Relaxed point defects in CaPdO3 (P21/m)

Each is one defect in a periodic cell, named by the atoms that it adds and removes. Nearby atoms may have rearranged, and its site needn't be the most stable one. Unless it was free, the lattice is the bulk crystal's, which may come from another functional.

One O vacancy (Ca24O71Pd24, charge +2), loosely relaxed in r2SCAN:
119
Lattice="8.9065 -6.2545 0.0004 8.9065 6.2545 0.0004 -2.7254 0 12.1619" pbc="T T T"
O 7.79 -5.472 0.178
O 7.789 -2.349 0.185
O 7.773 0.782 0.164
O 7.788 3.914 0.185
Ca 11.702 -2.339 0.702
Ca 2.787 0.783 0.734
Ca 11.721 0.783 0.685
Ca 11.702 3.904 0.701
O 5.171 -2.341 1.027
O 14.078 -2.349 1.028
O 5.167 0.782 1.029
O 14.09 0.782 1.018
Pd 8.584 -3.908 1.281
Pd 8.586 -0.78 1.28
Pd 8.586 2.345 1.28
Pd 8.584 5.472 1.281
O 9.486 -5.473 2.159
O 9.486 -2.344 2.158
O 9.483 0.782 2.155
O 9.486 3.908 2.158
Pd 5.207 -3.914 2.346
O 3.188 -0.785 2.337
O 12.105 -0.777 2.32
Pd 14.113 -0.776 2.347
O 12.105 2.342 2.32
O 3.188 2.351 2.337
Pd 5.197 -0.783 2.367
Pd 5.197 2.347 2.367
O 7.213 -3.909 2.672
O 7.206 -0.782 2.671
O 7.206 2.346 2.671
O 7.213 5.473 2.672
O 5.033 -2.353 3.575
O 5.039 0.782 3.587
O 13.945 0.782 3.573
O 5.033 3.917 3.576
Ca 2.573 -2.352 4.11
Ca 11.479 -2.338 4.111
Ca 2.575 0.782 4.12
Ca 11.481 0.782 4.111
Ca 8.039 -5.472 4.253
Ca 8.041 -2.341 4.254
Ca 8.036 0.782 4.255
Ca 8.04 3.906 4.254
O 9.779 -3.908 4.64
O 0.872 -0.782 4.64
O 9.775 -0.779 4.62
O 9.775 2.343 4.62
O 6.575 -3.911 5.511
O 4.006 -0.787 5.547
O 6.575 -0.78 5.531
O 6.575 2.345 5.531
O 4.006 2.352 5.548
O 6.575 5.476 5.511
Pd 5.287 -2.351 5.551
O 12.91 -0.779 5.576
Pd 5.284 0.782 5.565
Pd 14.188 0.782 5.563
O 12.91 2.343 5.576
Pd 5.287 3.916 5.551
O 8.528 -5.472 6.648
Pd 9.816 -3.912 6.61
O 2.195 -2.342 6.587
O 8.531 -2.349 6.641
O 11.102 -2.347 6.588
Pd 0.91 -0.777 6.609
Pd 9.821 -0.781 6.594
O 2.206 0.783 6.615
O 8.532 0.782 6.642
O 11.103 0.782 6.589
Pd 9.821 2.345 6.594
O 8.53 3.914 6.64
O 5.328 -2.351 7.528
O 14.229 0.782 7.539
O 5.329 3.916 7.529
O 5.29 0.782 7.557
Ca 7.038 -3.886 7.867
Ca 3.646 -0.854 7.883
Ca 7.072 -0.776 7.914
Ca 7.073 2.34 7.914
Ca 3.647 2.42 7.884
Ca 7.038 5.451 7.866
Ca 12.521 -0.768 8.049
Ca 12.52 2.333 8.049
O 10.073 -3.946 8.6
O 10.067 -0.795 8.587
O 1.168 -0.744 8.6
O 10.066 2.359 8.587
O 7.769 -5.472 9.44
O 7.877 -2.357 9.486
O 7.881 0.782 9.492
O 7.877 3.922 9.486
Pd 9.893 -2.362 9.811
O 11.901 -2.433 9.849
O 2.995 -2.259 9.849
Pd 0.81 0.782 9.821
Pd 9.886 0.782 9.804
O 11.899 0.782 9.823
Pd 9.893 3.926 9.811
O 5.568 -3.903 10.004
O 5.57 -0.761 10.002
O 5.571 2.326 10.002
O 5.568 5.468 10.004
Pd 6.469 -5.472 10.882
Pd 6.488 -2.34 10.872
Pd 6.5 0.782 10.878
Pd 6.488 3.904 10.872
O 9.922 -0.796 11.121
O 1.021 -0.749 11.132
O 1.02 2.314 11.132
O 9.921 2.36 11.121
Ca 3.37 -3.918 11.448
Ca 12.277 -0.772 11.449
Ca 3.369 -0.858 11.632
Ca 3.368 2.422 11.634
O 7.29 -3.911 11.954
O 7.29 -0.785 11.969
O 7.29 2.349 11.969
O 7.29 5.476 11.954

One O vacancy (Ca24O71Pd24, charge +1, atomic moments summing to 0.9 μB), loosely relaxed in r2SCAN:
119
Lattice="8.9065 -6.2545 0.0004 8.9065 6.2545 0.0004 -2.7254 0 12.1619" pbc="T T T"
O 7.774 -5.472 0.199
O 7.781 -2.347 0.184
O 7.766 0.782 0.159
O 7.781 3.912 0.184
Ca 11.704 -2.342 0.688
Ca 2.79 0.782 0.694
Ca 11.716 0.783 0.682
Ca 11.704 3.907 0.688
O 5.169 -2.344 1.031
O 14.076 -2.346 1.032
O 5.168 0.782 1.031
O 14.076 0.782 1.024
Pd 8.578 -3.911 1.279
Pd 8.58 -0.78 1.277
Pd 8.58 2.344 1.277
Pd 8.578 5.476 1.279
O 9.484 -5.472 2.157
O 9.482 -2.341 2.154
O 9.478 0.782 2.153
O 9.482 3.905 2.154
Pd 5.203 -3.914 2.35
O 3.184 -0.782 2.327
O 12.099 -0.779 2.319
Pd 14.109 -0.775 2.35
O 3.184 2.347 2.327
O 12.099 2.344 2.319
Pd 5.193 -0.783 2.365
Pd 5.194 2.347 2.365
O 7.209 -3.909 2.675
O 7.203 -0.783 2.672
O 7.203 2.347 2.672
O 7.209 5.474 2.676
O 5.03 -2.352 3.577
O 5.034 0.782 3.586
O 13.94 0.782 3.575
O 5.031 3.916 3.577
Ca 2.568 -2.35 4.107
Ca 11.474 -2.341 4.108
Ca 2.565 0.782 4.112
Ca 11.481 0.782 4.112
Ca 8.037 -5.472 4.261
Ca 8.039 -2.345 4.257
Ca 8.035 0.782 4.256
Ca 8.04 3.909 4.257
O 9.772 -3.909 4.626
O 0.866 -0.782 4.626
O 9.773 -0.779 4.617
O 9.773 2.343 4.617
O 6.576 -3.91 5.518
O 4.004 -0.787 5.548
O 6.574 -0.779 5.531
O 6.575 2.343 5.531
O 4.004 2.352 5.548
O 6.576 5.475 5.518
Pd 5.287 -2.352 5.554
O 12.91 -0.78 5.576
Pd 5.28 0.783 5.565
Pd 14.187 0.783 5.564
O 12.909 2.345 5.576
Pd 5.287 3.917 5.554
Pd 9.824 -3.911 6.606
O 2.199 -2.348 6.58
O 8.533 -2.348 6.643
O 11.106 -2.342 6.58
Pd 0.917 -0.779 6.605
Pd 9.823 -0.779 6.595
O 2.21 0.782 6.601
O 8.53 0.782 6.642
O 11.105 0.782 6.585
Pd 9.823 2.344 6.594
O 8.533 3.912 6.642
O -0.373 0.782 6.653
O 5.329 -2.352 7.532
O 14.227 0.782 7.539
O 5.329 3.917 7.532
O 5.288 0.782 7.557
Ca 7.056 -3.9 7.887
Ca 3.633 -0.854 7.892
Ca 7.071 -0.781 7.913
Ca 7.071 2.345 7.913
Ca 3.633 2.42 7.893
Ca 7.056 5.464 7.887
Ca 12.526 -0.768 8.05
Ca 12.526 2.333 8.05
O 10.119 -3.935 8.598
O 1.213 -0.755 8.597
O 10.067 -0.793 8.584
O 10.067 2.357 8.584
O 7.77 -5.472 9.458
O 7.879 -2.352 9.489
O 7.879 0.782 9.489
O 7.879 3.917 9.489
Pd 9.9 -2.362 9.815
Pd 0.948 0.782 9.841
Pd 9.885 0.782 9.804
O 11.898 0.782 9.826
Pd 9.901 3.927 9.814
O 11.91 -2.414 9.851
O 3.004 -2.277 9.851
O 5.555 -3.901 9.999
O 5.569 -0.76 9.996
O 5.568 2.325 9.996
O 5.555 5.466 9.999
Pd 6.454 -5.472 10.87
Pd 6.482 -2.343 10.868
Pd 6.496 0.782 10.875
Pd 6.482 3.907 10.868
O 9.916 -0.786 11.128
O 9.916 2.351 11.128
O 1.043 -0.775 11.158
O 1.042 2.339 11.159
Ca 3.367 -3.92 11.454
Ca 12.273 -0.771 11.455
Ca 3.354 -0.854 11.614
Ca 3.354 2.418 11.614
O 7.276 -3.909 11.953
O 7.284 -0.785 11.968
O 7.284 2.349 11.968
O 7.276 5.473 11.953

One Ca vacancy (Ca23O72Pd24, charge -2), loosely relaxed in r2SCAN:
119
Lattice="8.9065 -6.2545 0.0004 8.9065 6.2545 0.0004 -2.7254 0 12.1619" pbc="T T T"
O 7.776 -5.472 0.164
O 7.789 -2.333 0.162
O 7.816 0.782 0.164
O 7.789 3.898 0.163
Ca 11.715 -2.594 0.713
Ca 11.718 0.782 0.668
Ca 11.714 4.158 0.714
O 14.079 -2.358 1.039
O 5.172 -2.331 1.038
O 14.066 0.782 1.02
O 5.244 0.781 1.079
Pd 8.567 -3.918 1.272
Pd 8.603 -0.785 1.267
Pd 8.603 2.349 1.267
Pd 8.568 5.482 1.272
O 9.379 -5.472 2.218
O 9.475 -2.362 2.158
O 9.506 0.782 2.151
O 9.475 3.925 2.157
O 12.082 -0.804 2.303
O 12.081 2.368 2.303
Pd 5.181 -3.902 2.351
Pd 5.206 -0.772 2.38
Pd 14.089 -0.787 2.353
Pd 5.206 2.336 2.378
O 3.229 -0.824 2.46
O 3.23 2.388 2.46
O 7.189 -3.906 2.673
O 7.23 -0.779 2.664
O 7.23 2.344 2.664
O 7.19 5.47 2.672
O 5.057 -2.357 3.6
O 5.058 0.783 3.611
O 13.914 0.783 3.581
O 5.057 3.92 3.6
Ca 2.543 0.782 3.94
Ca 2.591 -2.346 4.126
Ca 11.497 -2.345 4.125
Ca 11.458 0.782 4.067
Ca 8.016 -5.472 4.25
Ca 8.024 -2.345 4.239
Ca 8.019 0.783 4.235
Ca 8.024 3.91 4.239
O 9.756 -3.9 4.602
O 0.849 -0.79 4.601
O 9.763 -0.781 4.591
O 9.763 2.345 4.591
O 6.574 -3.916 5.536
O 6.572 -0.783 5.536
O 6.571 2.348 5.536
O 6.574 5.481 5.535
Pd 5.28 -2.349 5.587
O 4.003 -0.788 5.619
O 12.901 -0.78 5.596
Pd 5.271 0.782 5.591
Pd 14.179 0.781 5.574
O 12.902 2.344 5.597
O 4.004 2.352 5.618
Pd 5.28 3.915 5.586
O 11.103 0.782 6.545
O 8.528 -5.473 6.627
Pd 9.823 -3.912 6.579
O 2.194 -2.347 6.574
O 8.525 -2.344 6.626
O 11.101 -2.343 6.574
Pd 0.917 -0.778 6.578
Pd 9.82 -0.777 6.571
O 2.198 0.782 6.556
O 8.522 0.782 6.612
Pd 9.82 2.341 6.571
O 8.525 3.908 6.627
O 5.329 -2.346 7.566
O 5.328 0.782 7.567
O 14.233 0.783 7.55
O 5.329 3.91 7.565
Ca 7.074 -3.909 7.915
Ca 7.072 -0.783 7.911
Ca 7.072 2.347 7.911
Ca 7.074 5.473 7.914
Ca 3.622 -0.777 8.074
Ca 12.528 -0.784 8.057
Ca 3.622 2.342 8.073
Ca 12.528 2.349 8.057
O 10.064 -3.917 8.57
O 1.157 -0.773 8.57
O 10.07 -0.772 8.551
O 10.07 2.336 8.551
O 7.882 -5.472 9.483
O 7.888 -2.347 9.475
O 7.897 0.783 9.469
O 7.887 3.912 9.474
O 3.007 -2.343 9.832
Pd 9.9 -2.344 9.788
O 11.914 -2.348 9.832
Pd 0.971 0.782 9.825
O 2.99 0.782 9.849
Pd 9.902 0.781 9.787
O 11.915 0.782 9.829
Pd 9.9 3.908 9.788
O 5.607 -3.914 9.986
O 5.614 -0.767 9.976
O 5.613 2.332 9.977
O 5.607 5.479 9.986
Pd 6.521 -5.472 10.885
Pd 6.501 -2.347 10.868
Pd 6.518 0.782 10.867
Pd 6.501 3.911 10.868
O 1.016 -0.818 11.082
O 9.928 -0.78 11.109
O 9.927 2.344 11.108
O 1.016 2.382 11.082
Ca 3.362 -3.903 11.473
Ca 3.331 -0.768 11.507
Ca 12.269 -0.788 11.474
Ca 3.332 2.332 11.505
O 7.252 -3.898 11.952
O 7.309 -0.794 11.962
O 7.309 2.358 11.962
O 7.252 5.463 11.951

One Pd vacancy (Ca24O72Pd23, charge -4), loosely relaxed in r2SCAN:
119
Lattice="8.9065 -6.2545 0.0004 8.9065 6.2545 0.0004 -2.7254 0 12.1619" pbc="T T T"
O 7.795 -2.303 0.214
O 7.799 0.783 0.188
O 7.796 3.869 0.214
O 7.817 -5.472 0.262
Ca 2.517 0.783 0.406
Ca 11.723 -2.329 0.67
Ca 11.741 0.783 0.684
Ca 11.724 3.894 0.669
O 5.177 -2.352 1.015
O 14.083 -2.338 1.015
O 5.128 0.783 0.992
O 14.063 0.783 1.031
Pd 8.607 -3.907 1.264
Pd 8.601 -0.77 1.309
Pd 8.602 2.334 1.309
Pd 8.607 5.473 1.264
O 9.509 -5.472 2.147
O 9.475 -2.311 2.224
O 9.481 0.782 2.223
O 9.474 3.875 2.224
Pd 5.201 -3.913 2.349
O 3.16 -0.771 2.273
Pd 5.167 -0.776 2.32
O 12.085 -0.774 2.341
Pd 14.108 -0.776 2.35
O 3.161 2.336 2.274
Pd 5.167 2.341 2.32
O 12.085 2.339 2.341
O 7.197 -3.916 2.674
O 7.183 -0.769 2.675
O 16.104 -0.773 2.674
O 7.184 2.334 2.675
O 5.023 -2.34 3.567
O 4.985 0.782 3.554
O 13.95 0.783 3.597
O 5.024 3.905 3.567
Ca 2.532 0.782 4.005
Ca 2.547 -2.342 4.072
Ca 11.454 -2.348 4.073
Ca 11.484 0.782 4.111
Ca 7.997 -5.472 4.234
Ca 8.008 -2.35 4.233
Ca 8.008 3.915 4.233
Ca 8.024 0.783 4.253
O 9.749 -3.909 4.588
O 0.843 -0.78 4.587
O 9.764 -0.78 4.614
O 9.764 2.345 4.613
O 6.566 -0.772 5.514
Pd 5.258 0.783 5.543
O 6.566 2.337 5.514
O 6.574 -3.902 5.575
Pd 5.273 -2.34 5.565
O 3.977 -0.779 5.559
O 12.903 -0.784 5.592
Pd 14.191 0.783 5.6
O 3.977 2.343 5.559
O 12.903 2.349 5.592
Pd 5.273 3.906 5.565
O 6.574 5.467 5.575
O 2.175 0.783 6.545
O 8.509 -5.472 6.604
Pd 9.799 -3.91 6.573
O 2.19 -2.342 6.558
O 8.516 -2.336 6.632
O 11.097 -2.347 6.559
Pd 0.892 -0.78 6.572
Pd 9.825 -0.782 6.59
O 8.525 0.783 6.637
O 11.11 0.783 6.568
Pd 9.825 2.347 6.59
O 8.516 3.9 6.632
O 5.325 -2.325 7.524
O 5.325 0.783 7.514
O 5.325 3.891 7.524
O 14.22 0.783 7.575
Ca 7.06 -0.788 7.913
Ca 7.06 2.353 7.913
Ca 3.626 -0.771 8.073
Ca 12.582 -0.808 8.112
Ca 3.626 2.336 8.074
Ca 12.583 2.374 8.113
Ca 7.04 -3.957 8.163
Ca 7.039 5.523 8.165
O 1.164 -0.787 8.55
O 10.07 -3.902 8.551
O 10.078 -0.779 8.573
O 10.079 2.344 8.572
O 7.87 -2.281 9.51
O 7.898 0.783 9.493
O 7.87 3.846 9.509
O -0.927 0.782 9.597
O 11.88 -2.358 9.829
O 2.974 -2.332 9.829
Pd 9.89 -2.344 9.804
Pd 1.005 0.783 9.762
O 3.092 0.783 9.818
Pd 9.916 0.783 9.807
O 11.92 0.783 9.815
Pd 9.89 3.91 9.804
O 5.413 -3.613 9.923
O 5.414 5.179 9.923
O 5.597 -0.738 9.983
O 5.596 2.302 9.983
Pd 6.477 -2.311 10.893
Pd 6.516 0.782 10.895
Pd 6.477 3.875 10.892
O 1.025 -0.777 11.103
O 9.967 -0.776 11.13
O 1.026 2.342 11.103
O 9.967 2.341 11.13
Ca 3.558 -3.928 11.42
Ca 12.465 -0.761 11.42
Ca 3.378 -0.77 11.451
Ca 3.378 2.335 11.451
O 7.339 -0.741 12.042
O 7.339 2.305 12.042
O 7.311 -3.718 12.062
O 7.311 5.283 12.062

One Pd vacancy (Ca24O72Pd23, charge -3, atomic moments summing to 0.9 μB), loosely relaxed in r2SCAN:
119
Lattice="8.9065 -6.2545 0.0004 8.9065 6.2545 0.0004 -2.7254 0 12.1619" pbc="T T T"
O 7.805 -2.314 0.207
O 7.798 0.782 0.187
O 7.805 3.879 0.207
O 7.828 -5.472 0.256
Ca 2.567 0.783 0.522
Ca 11.719 -2.325 0.682
Ca 11.737 0.782 0.69
Ca 11.719 3.89 0.682
O 5.179 -2.349 1.015
O 14.085 -2.34 1.016
O 5.133 0.783 0.999
O 14.067 0.782 1.025
Pd 8.618 -3.912 1.257
Pd 8.604 -0.775 1.305
Pd 8.604 2.339 1.304
Pd 8.618 5.476 1.256
O 9.515 -5.472 2.15
O 9.483 -2.314 2.217
O 9.48 0.782 2.215
O 9.483 3.879 2.217
Pd 5.206 -3.914 2.344
O 3.165 -0.774 2.291
Pd 5.173 -0.777 2.327
O 12.091 -0.773 2.342
Pd 14.113 -0.775 2.345
O 3.165 2.339 2.292
Pd 5.173 2.342 2.327
O 12.091 2.338 2.342
O 7.207 -3.919 2.664
O 7.187 -0.771 2.672
O 16.113 -0.771 2.664
O 7.187 2.336 2.672
O 5.026 -2.343 3.565
O 4.992 0.783 3.561
O 13.951 0.783 3.589
O 5.026 3.908 3.565
Ca 2.535 0.783 4.028
Ca 2.545 -2.344 4.076
Ca 11.451 -2.346 4.076
Ca 11.477 0.782 4.108
Ca 7.991 -5.472 4.235
Ca 8.007 -2.349 4.227
Ca 8.007 3.915 4.227
Ca 8.019 0.783 4.25
O 9.742 -3.915 4.609
O 0.835 -0.775 4.608
O 9.758 -0.78 4.618
O 9.758 2.345 4.618
O 6.563 -0.773 5.518
Pd 5.257 0.783 5.549
O 6.563 2.338 5.518
O 6.565 -3.905 5.561
Pd 5.267 -2.337 5.558
O 3.975 -0.778 5.563
O 12.894 -0.786 5.587
Pd 14.177 0.782 5.588
O 3.975 2.343 5.563
O 12.894 2.351 5.587
Pd 5.267 3.903 5.558
O 6.565 5.47 5.561
Pd 9.795 -3.91 6.589
O 11.086 -2.352 6.56
O 2.179 -2.337 6.56
O 8.508 -2.341 6.634
Pd 0.889 -0.779 6.589
Pd 9.815 -0.782 6.592
O 2.174 0.783 6.565
O 8.519 0.783 6.641
O 11.099 0.783 6.574
Pd 9.815 2.348 6.592
O 8.508 3.906 6.635
O 8.499 -5.472 6.673
O 5.313 -2.32 7.517
O 5.318 0.783 7.523
O 5.312 3.886 7.518
O 14.208 0.783 7.564
Ca 7.058 -0.78 7.921
Ca 7.058 2.345 7.922
Ca 6.979 -3.902 8.069
Ca 3.63 -0.779 8.063
Ca 12.559 -0.804 8.101
Ca 3.63 2.345 8.063
Ca 12.56 2.369 8.102
Ca 6.98 5.467 8.068
O 10.084 -3.9 8.566
O 1.178 -0.79 8.566
O 10.073 -0.783 8.578
O 10.073 2.348 8.578
O 7.875 -2.309 9.5
O -0.886 0.783 9.455
O 7.899 0.783 9.499
O 7.875 3.874 9.5
O 11.889 -2.357 9.836
O 2.982 -2.332 9.835
Pd 9.895 -2.34 9.812
Pd 1.024 0.782 9.791
O 3.032 0.783 9.828
Pd 9.915 0.783 9.81
O 11.919 0.783 9.813
Pd 9.895 3.905 9.812
O 5.45 -3.633 9.915
O 5.452 5.2 9.915
O 5.595 -0.74 9.986
O 5.594 2.305 9.986
Pd 6.488 -2.319 10.89
Pd 6.516 0.783 10.897
Pd 6.488 3.884 10.89
O 1.029 -0.771 11.115
O 9.969 -0.777 11.131
O 1.029 2.336 11.115
O 9.969 2.342 11.131
Ca 3.558 -3.935 11.423
Ca 12.465 -0.754 11.424
Ca 3.389 -0.786 11.477
Ca 3.388 2.351 11.477
O 7.331 -3.741 12.043
O 7.337 -0.744 12.035
O 7.337 2.308 12.035
O 7.331 5.305 12.043

One interstitial O atom (Ca24O73Pd24, charge -2), loosely relaxed in r2SCAN:
121
Lattice="8.9065 -6.2545 0.0004 8.9065 6.2545 0.0004 -2.7254 0 12.1619" pbc="T T T"
O 7.759 4.164 0.027
O 7.742 -5.416 0.109
O 7.75 -2.345 0.123
O 7.754 0.644 0.125
Ca 11.72 0.746 0.59
Ca 11.734 3.966 0.569
Ca 11.686 -2.343 0.668
Ca 2.753 0.803 0.673
O 5.158 -2.351 1.01
O 14.046 -2.385 1.045
O 5.081 0.767 1.031
O 14.056 0.772 1.012
Pd 8.55 -3.885 1.249
Pd 8.594 5.548 1.224
Pd 8.565 -0.804 1.268
Pd 9.668 2.413 2.066
O 9.851 4.351 2.13
O 9.473 -5.401 2.159
O 9.462 -2.374 2.171
O 7.772 2.94 2.224
Pd 5.161 -3.918 2.325
O 3.206 -0.78 2.292
Pd 5.181 -0.791 2.344
O 12.117 -0.795 2.304
Pd 14.11 -0.803 2.343
O 9.642 0.462 2.296
O 11.896 2.337 2.269
O 3.047 2.372 2.324
Pd 5.05 2.291 2.368
O 7.16 -3.903 2.647
O 16.132 -0.727 2.65
O 7.2 -0.836 2.679
O 6.941 1.898 2.685
O 4.986 -2.359 3.569
O 4.896 0.74 3.6
O 13.905 0.777 3.563
O 5.033 3.889 3.589
Ca 11.455 -2.353 4.091
Ca 2.568 -2.29 4.095
Ca 11.475 0.733 4.09
Ca 2.495 0.787 4.077
Ca 8.011 -5.455 4.23
Ca 8.021 -2.361 4.24
Ca 8.052 0.701 4.298
Ca 7.972 3.963 4.295
O 9.74 2.366 4.444
O 9.748 -3.906 4.625
O 0.827 -0.773 4.625
O 9.773 -0.814 4.641
O 6.56 -3.906 5.504
O 6.556 -0.785 5.527
O 15.461 -0.771 5.525
Pd 5.261 -2.344 5.557
O 3.979 -0.784 5.598
O 12.889 -0.779 5.585
Pd 5.257 0.784 5.576
Pd 14.167 0.787 5.554
O 3.981 2.348 5.601
O 6.56 2.345 5.552
O 12.885 2.348 5.561
Pd 5.259 3.907 5.583
O 2.184 -2.334 6.546
O 11.095 0.783 6.545
Pd 9.81 2.352 6.533
O 8.517 -5.459 6.631
Pd 9.82 -3.904 6.599
O 8.52 -2.347 6.642
O 11.107 -2.347 6.585
Pd 0.906 -0.766 6.591
Pd 9.823 -0.791 6.602
O 2.193 0.79 6.568
O 8.519 0.774 6.623
O 8.513 3.923 6.62
O 5.321 -2.336 7.528
O 14.226 0.799 7.523
O 5.335 0.796 7.552
O 5.33 3.918 7.559
Ca 7.059 -3.893 7.895
Ca 7.074 -0.762 7.936
Ca 7.096 2.356 7.948
Ca 7.078 5.482 7.924
Ca 12.5 2.36 8.026
Ca 3.634 -0.765 8.072
Ca 12.539 -0.769 8.071
Ca 3.64 2.359 8.124
O 10.015 2.355 8.545
O 10.093 -3.896 8.58
O 1.168 -0.754 8.572
O 10.064 -0.782 8.583
O 7.903 -5.434 9.469
O 7.896 -2.343 9.481
O 7.883 0.802 9.514
O 7.903 3.917 9.487
O 3.012 -2.332 9.792
Pd 9.911 -2.347 9.82
Pd 1.011 0.809 9.815
Pd 9.887 0.796 9.79
O 11.909 0.806 9.789
Pd 9.898 3.924 9.782
O 5.589 -3.872 9.931
O 11.917 -2.346 9.858
O 5.607 -0.78 9.945
O 14.533 -0.72 9.901
O 3.017 0.818 9.858
O 5.59 2.369 10.027
Pd 6.482 -5.428 10.824
Pd 6.483 -2.327 10.846
Pd 6.474 0.804 10.92
Pd 6.489 3.953 10.88
O 9.909 -0.795 11.139
O 1.018 -0.747 11.128
O 1.04 2.355 11.147
O 9.931 2.359 11.107
Ca 3.373 -3.886 11.42
Ca 12.253 -0.738 11.447
Ca 3.374 -0.769 11.453
Ca 3.597 2.377 11.63
O -1.617 -0.692 11.917
O 7.27 -3.883 11.965
O 7.278 -0.797 11.969
O 7.251 2.379 12.014

One interstitial O atom (Ca24O73Pd24, charge -1, atomic moments summing to 0.9 μB), loosely relaxed in r2SCAN:
121
Lattice="8.9065 -6.2545 0.0004 8.9065 6.2545 0.0004 -2.7254 0 12.1619" pbc="T T T"
O 7.767 4.14 0.045
O 7.74 -5.422 0.109
O 7.749 -2.341 0.123
O 7.76 0.658 0.134
Ca 11.743 0.74 0.597
Ca 11.759 3.971 0.577
Ca 11.682 -2.342 0.667
Ca 2.75 0.801 0.673
O 5.168 -2.352 1.014
O 14.043 -2.382 1.041
O 5.083 0.766 1.027
O 14.065 0.773 1.016
Pd 8.541 -3.886 1.244
Pd 8.593 5.549 1.225
Pd 8.565 -0.804 1.267
Pd 9.646 2.411 1.997
O 9.846 4.342 2.112
O 9.467 -5.399 2.155
O 9.456 -2.378 2.166
O 7.771 2.947 2.246
Pd 5.163 -3.917 2.328
O 3.207 -0.778 2.294
Pd 5.183 -0.789 2.344
O 12.118 -0.794 2.303
Pd 14.111 -0.804 2.343
O 9.637 0.472 2.279
O 11.91 2.339 2.272
O 3.054 2.371 2.318
Pd 5.043 2.295 2.361
O 7.151 -3.904 2.643
O 7.201 -0.817 2.678
O 16.135 -0.745 2.654
O 6.938 1.932 2.707
O 4.993 -2.358 3.569
O 4.9 0.744 3.595
O 13.91 0.776 3.564
O 5.021 3.889 3.584
Ca 11.45 -2.353 4.095
Ca 2.573 -2.293 4.099
Ca 11.477 0.734 4.093
Ca 2.497 0.787 4.084
Ca 8.007 -5.455 4.23
Ca 8.015 -2.361 4.237
Ca 8.048 0.699 4.316
Ca 7.981 3.969 4.334
O 9.738 2.36 4.496
O 9.744 -3.906 4.624
O 0.828 -0.774 4.627
O 9.768 -0.812 4.641
O 6.56 -3.906 5.508
O 6.554 -0.781 5.526
O 15.458 -0.775 5.526
O 6.554 2.345 5.544
Pd 5.263 -2.344 5.56
O 3.978 -0.785 5.594
O 12.887 -0.778 5.584
Pd 5.252 0.784 5.573
Pd 14.168 0.786 5.557
O 3.975 2.348 5.595
O 12.889 2.348 5.564
Pd 5.253 3.907 5.578
O 2.182 -2.336 6.547
O 11.091 0.786 6.545
O 8.515 -5.462 6.632
Pd 9.813 -3.903 6.596
O 8.518 -2.343 6.64
O 11.098 -2.345 6.581
Pd 0.905 -0.766 6.593
Pd 9.819 -0.789 6.601
O 2.186 0.79 6.567
O 8.521 0.78 6.636
Pd 9.811 2.352 6.552
O 8.517 3.918 6.64
O 5.324 -2.332 7.531
O 5.328 0.797 7.548
O 14.228 0.793 7.528
O 5.324 3.916 7.554
Ca 7.06 -3.894 7.897
Ca 7.071 -0.76 7.933
Ca 7.075 2.355 7.945
Ca 7.075 5.479 7.923
Ca 12.521 2.36 8.028
Ca 3.629 -0.763 8.063
Ca 12.535 -0.774 8.062
Ca 3.627 2.359 8.106
O 10.06 2.355 8.536
O 10.083 -3.896 8.583
O 1.17 -0.755 8.57
O 10.067 -0.782 8.578
O 7.899 -5.44 9.471
O 7.894 -2.339 9.481
O 7.885 0.808 9.515
O 7.904 3.909 9.492
O 3.011 -2.327 9.791
Pd 9.907 -2.343 9.816
Pd 1.005 0.808 9.812
Pd 9.89 0.795 9.777
O 11.91 0.8 9.788
Pd 9.9 3.924 9.771
O 5.59 -3.873 9.936
O 11.912 -2.347 9.852
O 3.011 0.817 9.852
O 5.635 5.506 9.916
O 5.618 -0.757 9.959
O 5.593 2.369 10.039
Pd 6.482 -5.435 10.827
Pd 6.485 -2.324 10.848
Pd 6.478 0.805 10.929
Pd 6.492 3.946 10.893
O 1.016 -0.772 11.109
O 9.91 -0.77 11.118
O 1.033 2.356 11.143
O 9.933 2.358 11.095
Ca 3.378 -3.886 11.416
Ca 12.26 -0.746 11.447
Ca 3.376 -0.765 11.454
Ca 3.569 2.373 11.601
O -1.618 -0.7 11.917
O 7.261 -3.885 11.961
O 7.28 -0.793 11.969
O 7.297 2.375 12.012
